Relaxed structures: P-3m1 TiSe2(0001) on Fm-3m MgO(100)

5 cells of TiSe2(0001) on 6 of MgO(100), with [1-100] along [011]; the film is strained by +0.1% and −3.6% in the plane and +1.7% along its normal. The learned potential PET-MAD placed the film on the substrate, for up to three pairs of terminations. DFT then relaxed up to 6 Å on each side of the interface, with the rest of the substrate held and the rest of the film rigid, and the same atoms of each slab alone.

The interface (54 Mg, 54 O, 20 Se and 10 Ti atoms), relaxed in r2SCAN+rVV10:
138
Lattice="-5.9181 0 0 -2.9591 -8.8772 0 0 0 43.2" pbc="T T F"
O -7.4 -7.398 7.17
O -4.441 -7.398 7.17
Mg -5.921 -5.918 7.186
Mg -2.962 -5.918 7.186
O -4.441 -4.439 7.17
O -1.482 -4.439 7.17
Mg -5.921 -2.959 7.186
Mg -2.962 -2.959 7.186
O -4.441 -1.48 7.17
O -1.482 -1.48 7.17
Mg -2.962 0 7.186
Mg -0.003 0 7.186
Mg -7.4 -7.398 9.274
Mg -4.441 -7.398 9.274
O -5.921 -5.919 9.293
O -2.962 -5.919 9.293
Mg -4.441 -4.439 9.274
Mg -1.482 -4.439 9.274
O -5.921 -2.96 9.293
O -2.962 -2.96 9.293
Mg -4.441 -1.48 9.274
Mg -1.482 -1.48 9.274
O -2.962 -0.001 9.293
O -0.003 -0.001 9.293
O -7.399 -7.398 11.386
O -4.44 -7.398 11.386
Mg -5.92 -5.918 11.369
Mg -2.961 -5.918 11.369
O -4.44 -4.439 11.386
O -1.481 -4.439 11.386
Mg -5.92 -2.959 11.369
Mg -2.961 -2.959 11.369
O -4.44 -1.48 11.386
O -1.481 -1.48 11.386
Mg -2.961 0 11.369
Mg -0.002 0 11.369
Mg -7.398 -7.398 13.469
Mg -4.439 -7.398 13.469
O -5.918 -5.918 13.469
O -2.959 -5.918 13.469
Mg -4.439 -4.439 13.469
Mg -1.48 -4.439 13.469
O -5.918 -2.959 13.469
O -2.959 -2.959 13.469
Mg -4.439 -1.48 13.469
Mg -1.48 -1.48 13.469
O -2.959 0 13.469
O 0 0 13.469
O -7.398 -7.398 15.561
O -4.439 -7.398 15.561
Mg -5.918 -5.918 15.561
Mg -2.959 -5.918 15.561
O -4.439 -4.439 15.561
O -1.48 -4.439 15.561
Mg -5.918 -2.959 15.561
Mg -2.959 -2.959 15.561
O -4.439 -1.48 15.561
O -1.48 -1.48 15.561
Mg -2.959 0 15.561
Mg 0 0 15.561
Mg -7.398 -7.398 17.654
Mg -4.439 -7.398 17.654
O -5.918 -5.918 17.654
O -2.959 -5.918 17.654
Mg -4.439 -4.439 17.654
Mg -1.48 -4.439 17.654
O -5.918 -2.959 17.654
O -2.959 -2.959 17.654
Mg -4.439 -1.48 17.654
Mg -1.48 -1.48 17.654
O -2.959 0 17.654
O 0 0 17.654
O -7.399 -7.398 19.754
O -4.44 -7.397 19.754
Mg -5.919 -5.918 19.753
Mg -2.96 -5.918 19.753
O -4.44 -4.438 19.754
O -1.481 -4.439 19.754
Mg -5.919 -2.959 19.753
Mg -2.96 -2.959 19.753
O -4.44 -1.48 19.754
O -1.481 -1.48 19.754
Mg -2.96 0 19.753
Mg -0.001 0 19.753
Mg -7.399 -7.398 21.857
Mg -4.442 -7.397 21.856
O -5.92 -5.918 21.852
O -2.961 -5.918 21.852
Mg -4.44 -4.438 21.857
Mg -1.482 -4.439 21.856
O -5.921 -2.959 21.851
O -2.96 -2.959 21.853
Mg -4.439 -1.48 21.856
Mg -1.483 -1.48 21.856
O -2.96 0 21.853
O -0.003 0 21.851
Mg -5.921 -5.918 23.946
Mg -2.962 -5.918 23.946
Mg -5.92 -2.959 23.937
Mg -0.002 0 23.937
O -7.4 -7.399 23.968
O -4.441 -7.396 23.972
O -4.441 -4.437 23.968
O -1.482 -4.44 23.972
Mg -2.962 -2.959 23.953
O -4.441 -1.48 23.966
O -1.482 -1.48 23.973
Mg -2.962 0 23.953
Se -5.859 -8.585 26.982
Se -2.897 -6.798 26.983
Se -5.856 -5.037 26.983
Se -2.9 -3.25 26.982
Se -5.854 -1.479 26.984
Ti -3.864 -8.578 28.522
Ti -6.824 -6.798 28.536
Ti -3.865 -5.028 28.536
Ti -6.823 -3.248 28.522
Ti -3.865 -1.474 28.545
Se -7.796 -8.573 30.073
Se -4.835 -6.806 30.074
Se -1.876 -5.02 30.073
Se -4.838 -3.254 30.074
Se -1.875 -1.474 30.074
Se -5.793 -8.58 33.125
Se -2.834 -6.805 33.125
Se -5.793 -5.029 33.125
Se -2.834 -3.254 33.125
Se -5.793 -1.478 33.125
Ti -3.807 -8.593 34.669
Ti -6.766 -6.817 34.669
Ti -3.807 -5.042 34.669
Ti -6.766 -3.267 34.669
Ti -3.807 -1.491 34.669
Se -7.731 -8.583 36.211
Se -4.772 -6.807 36.211
Se -1.813 -5.032 36.211
Se -4.772 -3.256 36.211
Se -1.813 -1.481 36.211

The strained slab of P-3m1 TiSe2(0001) alone (20 Se and 10 Ti atoms), relaxed in r2SCAN+rVV10:
30
Lattice="-5.9181 0 0 -2.9591 -8.8772 0 0 0 22.4" pbc="T T F"
Se -5.922 -8.585 6.512
Se -2.963 -6.809 6.512
Se -5.923 -5.034 6.512
Se -2.963 -3.259 6.512
Se -5.923 -1.483 6.512
Ti -3.937 -8.571 8.063
Ti -6.896 -6.797 8.062
Ti -3.937 -5.021 8.063
Ti -6.896 -3.246 8.062
Ti -3.937 -1.47 8.062
Se -7.861 -8.578 9.605
Se -4.902 -6.803 9.604
Se -1.943 -5.028 9.605
Se -4.902 -3.252 9.604
Se -1.943 -1.477 9.605
Se -5.864 -8.578 12.674
Se -2.905 -6.802 12.674
Se -5.864 -5.027 12.674
Se -2.905 -3.252 12.674
Se -5.864 -1.476 12.674
Ti -3.878 -8.591 14.218
Ti -6.837 -6.815 14.218
Ti -3.878 -5.04 14.218
Ti -6.837 -3.264 14.218
Ti -3.878 -1.489 14.218
Se -7.802 -8.58 15.76
Se -4.843 -6.805 15.76
Se -1.884 -5.029 15.76
Se -4.843 -3.254 15.76
Se -1.884 -1.479 15.76
